Relaxed structures from a DFT study of Sb on N's site at the inversion domain boundary of the type IDB* on (10-10) in GaN (P63mc)

They can include metastable forms and reference structures, such as a clean host or a free molecule. Learned potentials proposed many of the starting structures, and made any amorphous part.

A guest at one site (Ga144N143Sb), relaxed in r2SCAN:
288
Lattice="9.551 0 0 0 10.3685 0 0 0 33.1744" pbc="T T T"
N 3.238 3.2 0.728
N 9.496 3.2 0.728
Ga 0.011 5.163 0.848
Ga 3.171 5.163 0.848
N 3.223 8.387 0.829
N 9.51 8.387 0.829
Ga 3.226 10.317 0.82
Ga 9.508 10.317 0.82
N 6.367 3.19 0.852
Ga 6.367 5.138 0.865
N 6.367 8.379 0.854
Ga 6.367 10.339 0.856
Ga 1.591 2.419 1.388
N 1.591 0.5 1.7
N 1.591 5.932 1.702
Ga 1.591 7.861 1.723
N 4.777 0.615 1.786
N 7.957 0.615 1.786
Ga 4.767 2.57 1.783
Ga 7.967 2.57 1.783
N 4.769 5.771 1.79
N 7.965 5.771 1.79
Ga 4.783 7.726 1.777
Ga 7.951 7.726 1.777
Ga 1.591 0.036 3.633
N 4.846 3.208 3.64
N 7.888 3.208 3.64
Sb 1.591 3.266 3.607
Ga 4.765 5.168 3.649
Ga 7.969 5.168 3.649
Ga 1.591 5.647 3.631
N 1.591 8.416 3.626
N 4.808 8.389 3.606
N 7.926 8.389 3.606
Ga 4.812 10.319 3.617
Ga 7.922 10.319 3.617
N 3.245 0.498 4.609
N 9.488 0.498 4.609
N 6.367 0.612 4.577
Ga 6.367 2.562 4.575
N 6.367 5.788 4.566
N 3.247 5.938 4.6
N 9.487 5.938 4.6
Ga 6.367 7.728 4.554
Ga 3.227 7.863 4.58
Ga 9.507 7.863 4.58
Ga 3.476 2.416 4.757
Ga 9.258 2.416 4.757
N 6.367 3.207 6.433
Ga 3.195 5.168 6.403
Ga 6.367 5.156 6.416
Ga 9.539 5.168 6.403
N 3.186 8.397 6.449
N 6.367 8.392 6.397
N 9.548 8.397 6.449
Ga 6.367 10.337 6.428
N 3.251 3.217 6.518
N 9.483 3.217 6.518
Ga 3.193 10.318 6.478
Ga 9.541 10.318 6.478
N 1.592 0.613 7.308
N 4.789 0.601 7.335
N 7.945 0.601 7.335
Ga 1.592 2.594 7.304
N 1.592 5.76 7.293
N 4.783 5.782 7.309
N 7.951 5.782 7.309
Ga 1.592 7.738 7.301
Ga 4.786 7.753 7.304
Ga 7.948 7.753 7.304
Ga 4.817 2.59 7.395
Ga 7.917 2.59 7.395
Ga 1.592 5.822 9.244
N 1.592 7.804 9.245
Ga 4.781 0.637 9.282
Ga 7.953 0.637 9.282
Ga 1.592 0.663 9.258
N 1.592 2.638 9.258
N 4.791 2.616 9.317
N 7.944 2.616 9.317
Ga 4.777 5.834 9.253
Ga 7.957 5.834 9.253
N 4.778 7.816 9.251
N 7.956 7.816 9.251
N 0.006 0.015 10.144
N 3.177 0.015 10.144
Ga 0.002 3.26 10.144
Ga 3.181 3.26 10.144
N 3.184 5.202 10.137
N 6.367 5.205 10.147
N 9.55 5.202 10.137
Ga 0.003 8.439 10.124
Ga 3.18 8.439 10.124
Ga 6.367 8.435 10.137
N 6.367 0.007 10.164
Ga 6.367 3.264 10.186
Ga 0.002 0.67 11.984
Ga 3.181 0.67 11.984
Ga 6.367 0.669 11.997
N 0.002 2.619 11.986
N 3.181 2.619 11.986
N 6.367 2.617 12.014
Ga 0 5.856 11.977
Ga 3.183 5.856 11.977
Ga 6.367 5.857 11.986
N 0 7.804 11.971
N 3.183 7.804 11.971
N 6.367 7.802 11.981
N 1.592 0.025 12.891
N 4.772 0.025 12.893
N 7.963 0.025 12.893
Ga 1.592 3.258 12.896
Ga 4.77 3.258 12.903
Ga 7.965 3.258 12.903
N 1.592 5.212 12.886
N 4.773 5.211 12.889
N 7.962 5.211 12.889
Ga 1.592 8.441 12.885
Ga 4.773 8.441 12.888
Ga 7.961 8.441 12.888
Ga 1.592 0.668 14.727
Ga 4.774 0.668 14.729
Ga 7.961 0.668 14.729
N 1.592 2.62 14.731
N 4.773 2.619 14.736
N 7.962 2.619 14.736
Ga 1.592 5.853 14.722
Ga 4.774 5.853 14.725
Ga 7.96 5.853 14.725
N 1.592 7.805 14.722
N 4.774 7.805 14.725
N 7.96 7.805 14.725
N 0.001 0.028 15.64
N 3.182 0.028 15.64
N 6.367 0.028 15.638
Ga 0.002 3.261 15.644
Ga 3.182 3.261 15.644
Ga 6.367 3.261 15.642
N 0.001 5.213 15.637
N 3.183 5.213 15.637
N 6.367 5.213 15.636
Ga 0.001 8.445 15.637
Ga 3.183 8.445 15.637
Ga 6.367 8.445 15.637
Ga 0 0.669 17.474
Ga 3.183 0.669 17.474
Ga 6.367 0.669 17.473
N 0 2.621 17.477
N 3.183 2.621 17.477
N 6.367 2.621 17.475
Ga 0 5.854 17.471
Ga 3.183 5.854 17.471
Ga 6.367 5.854 17.471
N 0 7.806 17.472
N 3.183 7.806 17.472
N 6.367 7.806 17.472
N 1.592 0.03 18.386
N 4.775 0.03 18.385
N 7.959 0.03 18.385
Ga 1.592 3.263 18.387
Ga 4.775 3.263 18.385
Ga 7.959 3.263 18.385
N 1.592 5.215 18.384
N 4.775 5.215 18.384
N 7.959 5.215 18.384
Ga 1.592 8.447 18.384
Ga 4.775 8.447 18.384
Ga 7.959 8.447 18.384
Ga 1.592 0.67 20.221
Ga 4.775 0.67 20.221
Ga 7.959 0.67 20.221
N 1.592 2.622 20.22
N 4.775 2.623 20.22
N 7.959 2.623 20.22
Ga 1.592 5.855 20.22
Ga 4.775 5.854 20.22
Ga 7.959 5.854 20.22
N 1.592 7.807 20.22
N 4.775 7.807 20.219
N 7.959 7.807 20.219
N 0 0.032 21.132
N 3.183 0.032 21.132
N 6.367 0.032 21.132
Ga 0 3.268 21.124
Ga 3.183 3.268 21.124
Ga 6.367 3.268 21.124
N 0 5.217 21.131
N 3.183 5.217 21.131
N 6.367 5.217 21.131
Ga 0 8.453 21.125
Ga 3.183 8.453 21.125
Ga 6.367 8.453 21.125
Ga 0 0.672 22.976
Ga 3.183 0.672 22.976
Ga 6.367 0.672 22.975
N 0.001 2.615 22.96
N 3.182 2.615 22.96
N 6.367 2.615 22.96
Ga 0 5.857 22.975
Ga 3.183 5.857 22.975
Ga 6.367 5.858 22.974
N 0 7.8 22.963
N 3.183 7.8 22.963
N 6.367 7.8 22.962
Ga 1.591 3.248 23.841
Ga 4.774 3.249 23.837
Ga 7.96 3.249 23.837
N 4.775 5.229 23.848
N 7.959 5.229 23.848
Ga 1.591 8.431 23.846
Ga 4.775 8.431 23.844
Ga 7.959 8.431 23.844
N 1.591 0.043 23.853
N 4.775 0.043 23.85
N 7.959 0.043 23.85
N 1.591 5.229 23.851
N 1.591 3.181 25.783
N 4.772 3.181 25.776
N 7.961 3.181 25.776
Ga 1.591 5.162 25.795
Ga 4.774 5.162 25.792
Ga 7.959 5.162 25.792
N 1.591 8.365 25.789
N 4.774 8.365 25.787
N 7.96 8.365 25.787
Ga 1.591 10.345 25.796
Ga 4.774 10.345 25.792
Ga 7.96 10.345 25.792
Ga 6.367 2.551 26.642
N -0.001 0.608 26.676
N 3.183 0.608 26.676
N 6.367 0.608 26.67
Ga 3.184 2.552 26.655
Ga 9.55 2.552 26.655
N 3.184 5.793 26.677
N 6.367 5.794 26.671
N 9.55 5.793 26.677
Ga 0 7.736 26.666
Ga 3.183 7.736 26.666
Ga 6.367 7.736 26.66
N 3.186 3.192 28.496
N 6.367 3.196 28.474
N 9.547 3.192 28.496
Ga 3.185 5.142 28.516
Ga 6.367 5.143 28.509
Ga 9.549 5.142 28.516
N -0.001 8.376 28.511
N 3.183 8.376 28.511
N 6.367 8.375 28.504
Ga 3.184 10.324 28.515
Ga 6.367 10.321 28.506
Ga 9.55 10.324 28.515
N 1.591 0.6 29.421
N 4.779 0.6 29.416
N 7.954 0.6 29.416
Ga 1.591 2.554 29.399
Ga 4.789 2.554 29.391
Ga 7.945 2.554 29.391
N 1.591 5.786 29.423
N 4.778 5.787 29.422
N 7.955 5.787 29.422
Ga 1.591 7.739 29.426
Ga 4.778 7.739 29.421
Ga 7.956 7.739 29.421
N 1.591 3.192 31.232
N 4.809 3.201 31.214
N 7.925 3.201 31.214
Ga 1.591 5.147 31.261
Ga 4.783 5.15 31.262
Ga 7.951 5.15 31.262
N 1.591 8.378 31.268
N 4.782 8.376 31.258
N 7.952 8.376 31.258
Ga 1.591 10.329 31.26
Ga 4.784 10.326 31.253
Ga 7.949 10.326 31.253
Ga 3.223 2.56 32.091
Ga 9.51 2.56 32.091
N 3.193 0.606 32.16
N 6.367 0.602 32.187
N 9.541 0.606 32.16
Ga 6.367 2.558 32.182
N 3.187 5.786 32.173
N 6.367 5.786 32.198
N 9.546 5.786 32.173
Ga 3.19 7.734 32.173
Ga 6.367 7.739 32.19
Ga 9.544 7.734 32.173

A guest at one site (Ga144N143Sb), relaxed in r2SCAN:
288
Lattice="9.551 0 0 0 10.3685 0 0 0 33.1744" pbc="T T T"
Ga 3.475 10.192 0.666
Ga 9.258 10.191 0.665
N 3.248 3.335 0.821
N 9.486 3.335 0.821
Ga 3.227 5.263 0.838
Ga 9.507 5.263 0.838
N 3.245 8.27 0.818
N 9.489 8.269 0.817
N 6.367 8.38 0.849
Ga 6.367 10.335 0.844
N 6.367 3.186 0.854
Ga 6.367 5.129 0.863
N 4.847 0.606 1.787
N 7.887 0.606 1.787
Sb 1.591 0.662 1.824
Ga 4.765 2.565 1.775
Ga 7.969 2.565 1.775
Ga 1.591 3.043 1.792
N 1.591 5.813 1.799
N 4.808 5.786 1.817
N 7.926 5.786 1.817
Ga 4.811 7.716 1.808
Ga 7.922 7.716 1.808
Ga 1.591 7.801 1.794
N 4.769 3.171 3.634
N 7.965 3.171 3.634
Ga 4.783 5.127 3.648
Ga 7.951 5.126 3.648
N 4.777 8.383 3.638
N 7.957 8.383 3.638
Ga 4.767 10.34 3.645
Ga 7.967 10.34 3.645
N 1.592 3.331 3.723
Ga 1.591 5.26 3.703
N 1.591 8.27 3.725
Ga 1.591 10.19 4.045
N 6.367 0.588 4.574
Ga 6.367 2.533 4.553
Ga 0.012 2.557 4.57
Ga 3.171 2.557 4.57
N 3.223 5.784 4.596
N 6.367 5.777 4.571
N 9.511 5.784 4.596
Ga 3.226 7.711 4.596
Ga 6.367 7.733 4.559
Ga 9.508 7.712 4.596
N 3.239 0.599 4.702
N 9.495 0.599 4.702
N 3.188 3.194 6.423
N 6.367 3.193 6.398
N 9.547 3.194 6.423
Ga 3.19 5.134 6.438
Ga 6.367 5.138 6.42
Ga 9.544 5.134 6.438
N 3.193 8.383 6.431
N 6.367 8.378 6.402
N 9.541 8.383 6.431
Ga 6.367 10.326 6.425
Ga 3.223 10.327 6.523
Ga 9.512 10.327 6.523
N 1.592 0.58 7.342
Ga 1.592 2.566 7.306
Ga 4.783 2.566 7.306
Ga 7.952 2.566 7.306
N 1.592 5.771 7.304
N 4.782 5.766 7.314
N 7.952 5.766 7.314
Ga 1.592 7.749 7.299
Ga 4.786 7.745 7.306
Ga 7.949 7.745 7.307
N 4.81 0.587 7.359
N 7.924 0.587 7.359
N 1.592 7.825 9.244
N 4.779 7.822 9.249
N 7.956 7.822 9.249
Ga 1.592 0.667 9.28
Ga 4.789 0.669 9.288
Ga 7.947 0.669 9.288
N 1.592 2.645 9.253
N 4.778 2.648 9.254
N 7.957 2.648 9.254
Ga 1.592 5.843 9.252
Ga 4.778 5.84 9.258
Ga 7.957 5.84 9.258
Ga 0 3.273 10.128
Ga 3.184 3.273 10.128
Ga 6.368 3.274 10.135
N 0.001 5.216 10.139
N 3.183 5.216 10.139
N 6.368 5.215 10.146
Ga -0.001 8.453 10.123
Ga 3.185 8.453 10.123
Ga 6.368 8.452 10.132
N 3.187 0.029 10.151
N 6.368 0.026 10.172
N 9.548 0.029 10.151
Ga 0 0.682 11.987
Ga 3.185 0.682 11.987
Ga 6.368 0.682 11.999
N 0 2.631 11.973
N 3.184 2.631 11.973
N 6.368 2.631 11.978
Ga 0.001 5.867 11.977
Ga 3.184 5.867 11.977
Ga 6.368 5.867 11.983
N 0 7.815 11.969
N 3.185 7.815 11.969
N 6.368 7.814 11.976
N 1.592 0.036 12.889
N 4.774 0.036 12.895
N 7.962 0.036 12.895
Ga 1.592 3.268 12.884
Ga 4.775 3.269 12.887
Ga 7.961 3.269 12.887
N 1.592 5.222 12.884
N 4.775 5.222 12.886
N 7.961 5.222 12.886
Ga 1.592 8.452 12.882
Ga 4.775 8.452 12.885
Ga 7.961 8.452 12.885
Ga 1.593 0.677 14.724
Ga 4.775 0.677 14.727
Ga 7.961 0.677 14.727
N 1.593 2.629 14.721
N 4.776 2.629 14.723
N 7.96 2.629 14.723
Ga 1.593 5.861 14.72
Ga 4.776 5.861 14.721
Ga 7.961 5.861 14.721
N 1.593 7.813 14.719
N 4.776 7.812 14.721
N 7.96 7.812 14.721
N 0.002 0.035 15.636
N 3.183 0.035 15.636
N 6.368 0.035 15.636
Ga 0.001 3.268 15.634
Ga 3.184 3.268 15.634
Ga 6.368 3.268 15.635
N 0.001 5.22 15.633
N 3.184 5.22 15.633
N 6.368 5.22 15.633
Ga 0.001 8.452 15.633
Ga 3.184 8.452 15.633
Ga 6.368 8.452 15.633
Ga 0.001 0.675 17.469
Ga 3.184 0.675 17.469
Ga 6.368 0.675 17.469
N 0.001 2.627 17.469
N 3.184 2.627 17.469
N 6.368 2.627 17.469
Ga 0.001 5.859 17.468
Ga 3.184 5.859 17.468
Ga 6.368 5.859 17.468
N 0.001 7.811 17.467
N 3.184 7.811 17.467
N 6.368 7.811 17.468
N 1.593 0.034 18.38
N 4.776 0.034 18.38
N 7.96 0.034 18.38
Ga 1.593 3.267 18.38
Ga 4.776 3.267 18.381
Ga 7.96 3.267 18.381
N 1.593 5.218 18.38
N 4.776 5.219 18.38
N 7.96 5.219 18.38
Ga 1.593 8.451 18.379
Ga 4.776 8.451 18.379
Ga 7.96 8.451 18.379
Ga 1.593 0.672 20.214
Ga 4.776 0.672 20.215
Ga 7.96 0.672 20.215
N 1.593 2.625 20.215
N 4.776 2.625 20.216
N 7.96 2.625 20.216
Ga 1.593 5.856 20.216
Ga 4.776 5.856 20.217
Ga 7.96 5.856 20.217
N 1.593 7.809 20.213
N 4.776 7.809 20.214
N 7.96 7.809 20.214
N 0.002 0.033 21.124
N 3.184 0.033 21.124
N 6.368 0.034 21.125
Ga 0.001 3.27 21.121
Ga 3.184 3.27 21.121
Ga 6.368 3.269 21.122
N 0.001 5.218 21.128
N 3.184 5.218 21.128
N 6.368 5.218 21.128
Ga 0.001 8.454 21.119
Ga 3.184 8.454 21.119
Ga 6.368 8.454 21.119
Ga 0.002 0.673 22.966
Ga 3.183 0.673 22.966
Ga 6.368 0.672 22.967
N 0.002 2.616 22.958
N 3.183 2.616 22.958
N 6.368 2.616 22.96
Ga 0.001 5.856 22.971
Ga 3.184 5.856 22.971
Ga 6.368 5.856 22.972
N 0.002 7.798 22.955
N 3.183 7.798 22.955
N 6.368 7.798 22.956
N 1.592 0.041 23.841
N 4.774 0.04 23.835
N 7.962 0.04 23.835
Ga 1.592 3.247 23.842
Ga 4.775 3.247 23.841
Ga 7.961 3.247 23.84
N 1.592 5.227 23.85
N 4.775 5.227 23.847
N 7.961 5.227 23.847
Ga 1.592 8.429 23.837
Ga 4.775 8.429 23.834
Ga 7.961 8.429 23.834
N 1.592 3.183 25.786
N 4.772 3.183 25.784
N 7.963 3.183 25.784
Ga 1.592 5.162 25.794
Ga 4.773 5.161 25.79
Ga 7.962 5.161 25.79
N 1.592 8.365 25.781
N 4.773 8.366 25.777
N 7.962 8.366 25.777
Ga 1.592 10.347 25.782
Ga 4.77 10.348 25.775
Ga 7.965 10.348 25.775
N 6.368 0.613 26.633
Ga 6.368 7.733 26.645
N 0.002 0.609 26.663
N 3.182 0.609 26.663
Ga 0.002 2.553 26.664
Ga 3.182 2.553 26.664
Ga 6.368 2.554 26.653
N 0 5.793 26.677
N 3.184 5.793 26.677
N 6.368 5.792 26.668
Ga 0.001 7.736 26.658
Ga 3.183 7.736 26.658
N 0.003 3.191 28.51
N 3.18 3.191 28.51
N 6.367 3.194 28.497
Ga 0.001 5.139 28.516
Ga 3.183 5.139 28.516
Ga 6.367 5.139 28.505
N 0 8.374 28.503
N 3.184 8.374 28.503
N 6.367 8.373 28.486
Ga 0.003 10.324 28.5
Ga 3.18 10.324 28.5
Ga 6.367 10.321 28.455
N 1.592 0.597 29.414
N 4.792 0.606 29.362
N 7.942 0.605 29.362
Ga 1.592 2.549 29.43
Ga 4.779 2.558 29.414
Ga 7.956 2.558 29.414
N 1.592 5.783 29.426
N 4.78 5.781 29.42
N 7.955 5.781 29.42
Ga 1.592 7.739 29.418
Ga 4.782 7.732 29.405
Ga 7.953 7.732 29.405
N 4.789 8.376 31.241
N 7.945 8.376 31.241
Ga 4.816 10.329 31.176
Ga 7.918 10.329 31.176
N 1.592 3.175 31.277
N 4.782 3.19 31.255
N 7.952 3.19 31.255
Ga 1.592 5.127 31.261
Ga 4.785 5.137 31.258
Ga 7.949 5.137 31.258
N 1.592 8.386 31.259
Ga 1.592 10.339 31.261
N 3.251 0.603 32.08
N 9.483 0.603 32.08
N 3.186 5.788 32.148
N 9.548 5.788 32.148
Ga 3.192 7.718 32.134
Ga 9.542 7.717 32.134
N 6.367 0.595 32.163
Ga 3.196 2.567 32.2
Ga 6.367 2.553 32.185
Ga 9.538 2.567 32.2
N 6.367 5.781 32.196
Ga 6.367 7.733 32.183

A guest at one site (Ga144N143Sb), relaxed in r2SCAN:
288
Lattice="9.551 0 0 0 10.3685 0 0 0 33.1744" pbc="T T T"
Sb 0.001 3.257 0.846
N 3.217 8.381 0.85
N 6.335 8.381 0.85
Ga 0 0.027 0.873
N 3.256 3.2 0.88
N 6.296 3.2 0.88
Ga 3.174 5.159 0.891
Ga 6.377 5.159 0.891
Ga 0 5.639 0.874
N 0 8.408 0.869
Ga 3.22 10.31 0.858
Ga 6.331 10.31 0.858
N 1.654 0.494 1.849
N 7.898 0.494 1.849
N 4.776 0.605 1.817
Ga 4.776 2.559 1.824
N 4.776 5.78 1.813
N 1.656 5.929 1.846
N 7.895 5.929 1.846
Ga 4.776 7.723 1.804
Ga 1.636 7.856 1.829
Ga 7.915 7.856 1.829
Ga 1.885 2.415 2.002
Ga 7.667 2.415 2.001
Ga 1.605 5.162 3.643
Ga 7.947 5.162 3.643
N 4.776 8.376 3.645
N 4.776 3.189 3.68
Ga 4.776 5.149 3.658
N 1.595 8.383 3.693
N 7.957 8.383 3.693
Ga 1.601 10.313 3.71
Ga 4.776 10.329 3.66
Ga 7.951 10.313 3.71
N 1.66 3.197 3.762
N 7.892 3.197 3.762
N 0 0.611 4.583
N 3.199 0.601 4.602
N 6.353 0.602 4.602
Ga 0 2.561 4.574
N 0 5.768 4.564
N 3.191 5.784 4.586
N 6.361 5.784 4.586
Ga 0 7.718 4.574
Ga 3.194 7.727 4.577
Ga 6.358 7.728 4.577
Ga 3.225 2.551 4.661
Ga 6.327 2.551 4.661
N 0 3.201 6.424
Ga 0 5.142 6.418
Ga 3.187 5.152 6.433
Ga 6.365 5.152 6.433
N 0 8.387 6.411
N 3.188 8.385 6.417
N 6.364 8.385 6.417
Ga 0 10.333 6.432
Ga 3.191 10.326 6.446
Ga 6.361 10.326 6.446
N 3.2 3.21 6.478
N 6.352 3.21 6.477
N 1.593 0.59 7.311
N 4.776 0.589 7.331
N 7.959 0.591 7.311
Ga 1.588 2.574 7.314
Ga 7.964 2.574 7.314
N 1.589 5.777 7.301
N 4.776 5.782 7.313
N 7.963 5.777 7.301
Ga 1.592 7.756 7.296
Ga 4.776 7.756 7.307
Ga 7.96 7.756 7.296
Ga 4.776 2.574 7.36
Ga 1.591 5.838 9.246
Ga 7.961 5.838 9.246
N 1.592 7.819 9.241
N 7.96 7.819 9.241
Ga 4.776 0.644 9.273
Ga 1.591 0.652 9.256
Ga 7.96 0.652 9.256
N 1.59 2.632 9.256
N 4.776 2.623 9.288
N 7.961 2.632 9.256
Ga 4.776 5.839 9.255
N 4.776 7.82 9.25
N 0 0.021 10.137
N 3.179 0.019 10.143
N 6.372 0.019 10.143
Ga 0 3.264 10.13
Ga 3.179 3.264 10.136
Ga 6.373 3.264 10.136
N 0 5.207 10.133
N 3.182 5.207 10.134
N 6.37 5.207 10.134
Ga 0 8.446 10.12
Ga 3.181 8.445 10.124
Ga 6.37 8.445 10.124
Ga 0 0.676 11.975
Ga 3.182 0.676 11.979
Ga 6.369 0.676 11.979
N 0 2.625 11.972
N 3.181 2.625 11.977
N 6.37 2.625 11.977
Ga 0 5.861 11.971
Ga 3.183 5.86 11.973
Ga 6.368 5.86 11.973
N 0 7.809 11.964
N 3.183 7.808 11.968
N 6.368 7.808 11.968
N 1.59 0.031 12.883
N 4.776 0.032 12.881
N 7.961 0.031 12.883
Ga 1.59 3.264 12.884
Ga 4.775 3.263 12.882
Ga 7.961 3.264 12.884
N 1.591 5.217 12.879
N 4.776 5.216 12.878
N 7.96 5.217 12.879
Ga 1.591 8.447 12.878
Ga 4.775 8.447 12.878
Ga 7.96 8.447 12.878
Ga 1.591 0.674 14.717
Ga 4.775 0.674 14.716
Ga 7.96 0.674 14.717
N 1.591 2.625 14.719
N 4.775 2.625 14.718
N 7.96 2.625 14.719
Ga 1.591 5.859 14.714
Ga 4.775 5.858 14.714
Ga 7.959 5.859 14.714
N 1.591 7.81 14.715
N 4.775 7.81 14.714
N 7.959 7.81 14.715
N 0 0.033 15.629
N 3.183 0.033 15.628
N 6.367 0.033 15.628
Ga 0 3.266 15.63
Ga 3.183 3.266 15.628
Ga 6.367 3.266 15.628
N 0 5.218 15.627
N 3.183 5.218 15.626
N 6.367 5.218 15.626
Ga 3.183 8.45 15.627
Ga 6.367 8.45 15.627
Ga 0 8.45 15.628
Ga 0 0.674 17.462
Ga 3.183 0.674 17.462
Ga 6.367 0.674 17.462
N 0 2.626 17.462
N 3.183 2.626 17.462
N 6.367 2.626 17.462
Ga 0 5.859 17.461
Ga 3.183 5.859 17.461
Ga 6.367 5.859 17.461
N 0 7.811 17.462
N 3.183 7.811 17.462
N 6.367 7.811 17.462
N 1.591 0.035 18.375
N 4.775 0.035 18.374
N 7.959 0.035 18.375
Ga 1.591 3.268 18.372
Ga 4.775 3.268 18.372
Ga 7.959 3.268 18.372
N 1.591 5.219 18.373
N 4.775 5.219 18.373
N 7.959 5.219 18.373
Ga 1.591 8.452 18.374
Ga 4.775 8.452 18.374
Ga 7.959 8.452 18.374
Ga 1.591 0.674 20.211
Ga 4.775 0.674 20.21
Ga 7.959 0.674 20.211
N 1.59 2.627 20.206
N 4.775 2.627 20.206
N 7.96 2.627 20.206
Ga 1.591 5.859 20.209
Ga 4.775 5.859 20.209
Ga 7.959 5.859 20.209
N 1.591 7.811 20.209
N 4.775 7.811 20.209
N 7.959 7.811 20.209
N -0.001 0.036 21.123
N 3.183 0.036 21.121
N 6.367 0.036 21.121
Ga -0.001 3.272 21.112
Ga 3.182 3.272 21.108
Ga 6.368 3.272 21.108
N -0.001 5.221 21.122
N 3.182 5.221 21.119
N 6.367 5.221 21.119
Ga -0.001 8.456 21.116
Ga 3.182 8.457 21.114
Ga 6.367 8.457 21.114
N -0.001 2.618 22.948
N 3.181 2.618 22.943
N 6.369 2.618 22.943
Ga -0.001 0.675 22.968
Ga 3.182 0.675 22.965
Ga 6.368 0.675 22.965
Ga -0.001 5.86 22.966
Ga 3.181 5.862 22.963
Ga 6.368 5.862 22.963
N -0.001 7.803 22.954
N 3.181 7.804 22.951
N 6.368 7.804 22.951
N 1.591 0.045 23.844
N 4.775 0.044 23.838
N 7.958 0.045 23.844
Ga 1.592 3.252 23.826
Ga 4.775 3.255 23.812
Ga 7.958 3.252 23.826
N 1.592 5.232 23.842
N 4.775 5.235 23.834
N 7.958 5.232 23.842
Ga 1.591 8.433 23.837
Ga 4.775 8.431 23.831
Ga 7.959 8.433 23.837
N 4.775 3.18 25.744
N 1.594 3.179 25.766
N 7.956 3.179 25.766
Ga 1.593 5.161 25.787
Ga 4.775 5.16 25.778
Ga 7.957 5.161 25.787
N 1.591 8.364 25.782
N 4.775 8.362 25.774
N 7.958 8.364 25.782
Ga 1.592 10.343 25.788
Ga 4.775 10.34 25.779
Ga 7.958 10.343 25.788
Ga -0.001 2.549 26.633
Ga 3.196 2.549 26.625
Ga 6.354 2.549 26.625
N -0.001 0.605 26.669
N 3.187 0.605 26.665
N 6.362 0.605 26.665
N -0.001 5.792 26.669
N 3.187 5.792 26.668
N 6.363 5.792 26.668
Ga -0.001 7.735 26.66
Ga 3.186 7.734 26.655
Ga 6.364 7.733 26.655
N -0.001 3.187 28.474
N 3.217 3.195 28.455
N 6.333 3.195 28.455
Ga -0.001 5.139 28.509
Ga 3.191 5.141 28.51
Ga 6.359 5.141 28.51
N -0.001 8.372 28.51
N 3.19 8.37 28.5
N 6.36 8.37 28.5
Ga -0.001 10.321 28.51
Ga 3.193 10.317 28.502
Ga 6.357 10.317 28.502
Ga 1.632 2.556 29.33
Ga 7.918 2.555 29.33
N 1.601 0.601 29.403
N 4.775 0.596 29.43
N 7.949 0.6 29.403
Ga 4.775 2.554 29.422
N 1.596 5.781 29.416
N 4.775 5.781 29.441
N 7.954 5.78 29.416
Ga 1.598 7.729 29.413
Ga 4.775 7.735 29.43
Ga 7.952 7.729 29.413
N 1.647 3.194 31.143
N 7.903 3.194 31.143
N 1.632 8.38 31.246
N 7.919 8.38 31.246
Ga 1.635 10.31 31.237
Ga 7.916 10.31 31.237
N 4.775 3.183 31.268
Ga 4.775 5.131 31.283
Ga 1.58 5.156 31.266
Ga 7.971 5.156 31.266
N 4.775 8.373 31.272
Ga 4.775 10.332 31.274
Ga 0 2.413 31.801
N 0 0.494 32.116
N 0 5.926 32.12
Ga 0 7.854 32.141
N 3.185 0.609 32.202
N 6.365 0.609 32.202
Ga 3.176 2.564 32.199
Ga 6.375 2.564 32.199
N 3.178 5.765 32.208
N 6.373 5.765 32.208
Ga 3.191 7.72 32.195
Ga 6.359 7.72 32.195
